Relaxed structures: Pm-3m Rb3AuO(110) on P-4m2 HgCdTe2(100) [zincblende (110)]

2 cells of Rb3AuO(110) on 3 of HgCdTe2(100), with [1-10] along [011]; the film is strained by +3.9% and +3.3% in the plane and −2.5% along its normal. The learned potential PET-MAD placed the film on the substrate, for up to three pairs of terminations. DFT then relaxed up to 6 Å on each side of the interface, with the rest of the substrate held and the rest of the film rigid, and the same atoms of each slab alone.

The interface (12 Au, 15 Cd, 15 Hg, 12 O, 36 Rb and 30 Te atoms), relaxed in r2SCAN+rVV10:
120
Lattice="4.6089 6.5552 0 -9.2178 6.5552 0 0 0 60.48" pbc="T T F"
Te 0.003 1.511 7.698
Te -4.606 8.066 7.698
Te 0.003 8.066 7.698
Cd -2.301 2.846 8.519
Cd -6.91 9.401 8.519
Cd -2.301 9.401 8.519
Hg 0.003 0.12 10.121
Hg -4.606 6.675 10.121
Hg 0.003 6.675 10.121
Te -6.912 4.975 10.289
Te -2.304 4.975 10.289
Te 2.305 4.975 10.289
Te 0 1.646 12.543
Cd -2.304 3.278 12.543
Cd 2.304 3.278 12.543
Te -4.609 8.201 12.543
Te 0 8.201 12.543
Cd -2.304 9.833 12.543
Hg 0 0 14.848
Te -2.304 4.909 14.848
Te 2.304 4.909 14.848
Hg -4.609 6.555 14.848
Hg 0 6.555 14.848
Te -2.304 11.464 14.848
Te 0 1.646 17.152
Cd -2.304 3.278 17.152
Cd 2.304 3.278 17.152
Te -4.609 8.201 17.152
Te 0 8.201 17.152
Cd -2.304 9.833 17.152
Hg 0 0 19.457
Te -2.304 4.909 19.457
Te 2.304 4.909 19.457
Hg -4.609 6.555 19.457
Hg 0 6.555 19.457
Te -2.304 11.464 19.457
Te 0 1.646 21.761
Cd -2.304 3.278 21.761
Cd 2.304 3.278 21.761
Te -4.609 8.201 21.761
Te 0 8.201 21.761
Cd -2.304 9.833 21.761
Hg 0 0 24.066
Te -2.304 4.909 24.066
Te 2.304 4.909 24.066
Hg -4.609 6.555 24.066
Hg 0 6.555 24.066
Te -2.304 11.464 24.066
Te 0.02 1.733 26.335
Te -4.625 8.308 26.308
Cd -2.305 3.338 26.416
Te 0.016 8.22 26.373
Cd -2.275 9.889 26.421
Cd 2.312 3.445 26.532
Hg -4.807 12.59 27.944
Hg -4.705 6.139 28.014
Hg 0.052 6.108 28.167
Te -2.345 4.819 28.812
Te -2.425 11.382 28.798
Te 2.261 4.712 29.109
Rb -0.327 1.925 30.683
Rb -4.799 4.62 31.469
Rb -5.811 8.51 32.118
Rb -1.159 5.412 32.429
O 0.852 3.347 32.47
O -3.752 6.631 32.699
Au -3.465 11.976 32.74
Au 1.188 8.378 32.771
Rb 2.315 5.212 33.908
Rb -2.392 8.652 33.937
Rb -0.136 1.877 34.465
Rb -4.782 5.423 34.768
Au -1.446 5.022 36.223
O 3.163 6.661 36.223
Au -6.055 8.3 36.223
Rb 0.859 8.3 36.223
O -1.446 9.938 36.223
Rb -3.75 11.577 36.223
Rb -0.294 1.744 38.105
Rb -4.903 5.022 38.105
Rb 2.011 5.022 38.105
Rb -2.598 8.3 38.105
O 0.858 3.383 39.987
Rb -1.446 5.022 39.987
O -3.75 6.661 39.987
Rb -6.055 8.3 39.987
Au 0.859 8.3 39.987
Au -3.75 11.577 39.987
Rb -0.294 1.744 41.87
Rb -4.903 5.022 41.87
Rb 2.011 5.022 41.87
Rb -2.598 8.3 41.87
Au -1.446 5.022 43.752
O 3.163 6.661 43.752
Au -6.055 8.3 43.752
Rb 0.859 8.3 43.752
O -1.446 9.938 43.752
Rb -3.75 11.577 43.752
Rb -0.294 1.744 45.634
Rb -4.903 5.022 45.634
Rb 2.011 5.022 45.634
Rb -2.598 8.3 45.634
O 0.858 3.383 47.516
Rb -1.446 5.022 47.516
O -3.75 6.661 47.516
Rb -6.055 8.3 47.516
Au 0.859 8.3 47.516
Au -3.75 11.577 47.516
Rb 2.176 5.258 49.096
Rb -2.433 8.536 49.096
Rb -0.105 2.003 49.733
Rb -4.713 5.281 49.733
Au -1.234 5.312 51.1
Au -5.843 8.59 51.1
O 3.131 6.604 51.23
Rb 1.084 8.618 51.23
O -1.478 9.881 51.23
Rb -3.525 11.895 51.23
Rb 1.958 4.955 52.721
Rb -2.651 8.232 52.721

The strained slab of Pm-3m Rb3AuO(110) alone (12 Au, 12 O and 36 Rb atoms), relaxed in r2SCAN+rVV10:
60
Lattice="4.6089 6.5552 0 -9.2178 6.5552 0 0 0 35.84" pbc="T T F"
Rb -0.336 1.718 7.069
Rb -4.942 5.013 7.053
O 0.819 3.356 8.574
Rb -1.237 5.338 8.595
O -3.787 6.631 8.579
Rb -5.84 8.622 8.605
Au 1.072 8.648 8.711
Au -3.539 11.926 8.712
Rb 2.197 5.321 10.057
Rb -2.405 8.598 10.054
Rb -0.136 2.003 10.714
Rb -4.74 5.279 10.719
Au -1.453 5.031 12.29
O 3.156 6.669 12.29
Au -6.062 8.308 12.29
Rb 0.852 8.308 12.29
O -1.453 9.947 12.29
Rb -3.757 11.586 12.29
Rb -0.3 1.753 14.172
Rb -4.909 5.031 14.172
Rb 2.004 5.031 14.172
Rb -2.605 8.308 14.172
O 0.852 3.392 16.054
Rb -1.453 5.031 16.054
O -3.757 6.669 16.054
Rb -6.062 8.308 16.054
Au 0.852 8.308 16.054
Au -3.757 11.586 16.054
Rb -0.3 1.753 17.936
Rb -4.909 5.031 17.936
Rb 2.004 5.031 17.936
Rb -2.605 8.308 17.936
Au -1.453 5.031 19.819
O 3.156 6.669 19.819
Au -6.062 8.308 19.819
Rb 0.852 8.308 19.819
O -1.453 9.947 19.819
Rb -3.757 11.586 19.819
Rb -0.3 1.753 21.701
Rb -4.909 5.031 21.701
Rb 2.004 5.031 21.701
Rb -2.605 8.308 21.701
O 0.852 3.392 23.583
Rb -1.453 5.031 23.583
O -3.757 6.669 23.583
Rb -6.062 8.308 23.583
Au 0.852 8.308 23.583
Au -3.757 11.586 23.583
Rb 2.169 5.267 25.162
Rb -2.44 8.544 25.162
Rb -0.111 2.012 25.8
Rb -4.72 5.29 25.8
Au -1.241 5.321 27.167
Au -5.85 8.599 27.167
O 3.124 6.612 27.297
Rb 1.077 8.626 27.297
O -1.485 9.89 27.297
Rb -3.532 11.904 27.297
Rb 1.951 4.963 28.788
Rb -2.658 8.241 28.788

The interface (12 Au, 15 Cd, 15 Hg, 12 O, 36 Rb and 30 Te atoms), relaxed in r2SCAN+rVV10:
120
Lattice="4.6089 6.5552 0 -9.2178 6.5552 0 0 0 60.48" pbc="T T F"
Te -2.307 4.779 7.711
Te 2.302 4.779 7.711
Te -2.307 11.334 7.711
Hg -4.61 6.106 8.509
Hg -0.001 6.106 8.509
Hg -4.61 12.661 8.509
Cd -2.302 3.359 10.151
Cd 2.307 3.359 10.151
Cd -2.302 9.914 10.151
Te 0.002 1.704 10.253
Te -4.607 8.259 10.253
Te 0.002 8.259 10.253
Hg 0 0 12.533
Te -2.304 4.909 12.533
Te 2.304 4.909 12.533
Hg -4.609 6.555 12.533
Hg 0 6.555 12.533
Te -2.304 11.464 12.533
Te 0 1.646 14.838
Cd -2.304 3.278 14.838
Cd 2.304 3.278 14.838
Te -4.609 8.201 14.838
Te 0 8.201 14.838
Cd -2.304 9.833 14.838
Hg 0 0 17.142
Te -2.304 4.909 17.142
Te 2.304 4.909 17.142
Hg -4.609 6.555 17.142
Hg 0 6.555 17.142
Te -2.304 11.464 17.142
Te 0 1.646 19.447
Cd -2.304 3.278 19.447
Cd 2.304 3.278 19.447
Te -4.609 8.201 19.447
Te 0 8.201 19.447
Cd -2.304 9.833 19.447
Hg 0 0 21.751
Te -2.304 4.909 21.751
Te 2.304 4.909 21.751
Hg -4.609 6.555 21.751
Hg 0 6.555 21.751
Te -2.304 11.464 21.751
Te 0 1.646 24.055
Cd -2.304 3.278 24.055
Cd 2.304 3.278 24.055
Te -4.609 8.201 24.055
Te 0 8.201 24.055
Cd -2.304 9.833 24.055
Te 2.132 5.031 26.278
Hg -4.505 6.408 26.261
Te -2.277 11.36 26.444
Hg -4.632 13.012 26.375
Te -2.16 4.887 26.48
Hg -0.071 7.16 26.883
Cd -2.75 2.379 27.807
Cd -7.082 9.307 27.808
Cd -2.169 9.177 28.228
Te -4.738 8.029 28.647
Te -0.206 1.503 28.764
Te -0.462 7.782 30.015
Rb -2.817 5.122 30.307
Rb 1.562 5.17 31.448
Rb -7.038 7.915 31.374
O -1.273 7.24 31.749
Rb -3.448 9.177 31.993
O -5.899 10.09 32.384
Au -1.065 2.513 32.454
Au -5.541 5.151 32.534
Rb 0.2 8.713 33.849
Rb -4.61 12.203 33.809
Rb -2.306 5.441 34.121
Rb -6.87 9.088 34.569
Rb -1.211 2.124 35.932
O -3.516 3.763 35.932
Rb -5.82 5.402 35.932
Au 1.093 5.402 35.932
O -8.125 7.041 35.932
Au -3.516 8.679 35.932
Rb -2.364 5.402 37.815
Rb -6.972 8.679 37.815
Rb -0.059 8.679 37.815
Rb -4.668 11.957 37.815
Au -1.211 2.124 39.697
Au -5.82 5.402 39.697
Rb 1.093 5.402 39.697
O -1.211 7.041 39.697
Rb -3.516 8.679 39.697
O -5.82 10.318 39.697
Rb -2.364 5.402 41.579
Rb -6.972 8.679 41.579
Rb -0.059 8.679 41.579
Rb -4.668 11.957 41.579
Rb -1.211 2.124 43.461
O -3.516 3.763 43.461
Rb -5.82 5.402 43.461
Au 1.093 5.402 43.461
O -8.125 7.041 43.461
Au -3.516 8.679 43.461
Rb -2.364 5.402 45.343
Rb -6.972 8.679 45.343
Rb -0.059 8.679 45.343
Rb -4.668 11.957 45.343
Au -1.211 2.124 47.225
Au -5.82 5.402 47.225
Rb 1.093 5.402 47.225
O -1.211 7.041 47.225
Rb -3.516 8.679 47.225
O -5.82 10.318 47.225
Rb 0.106 8.915 48.805
Rb -4.503 12.193 48.805
Rb -2.175 5.661 49.442
Rb -6.783 8.939 49.442
Au 1.305 5.692 50.81
Au -3.304 8.97 50.81
Rb -0.986 2.442 50.94
O -3.548 3.706 50.939
Rb -5.595 5.72 50.94
O -8.157 6.983 50.939
Rb -0.112 8.612 52.43
Rb -4.721 11.89 52.43
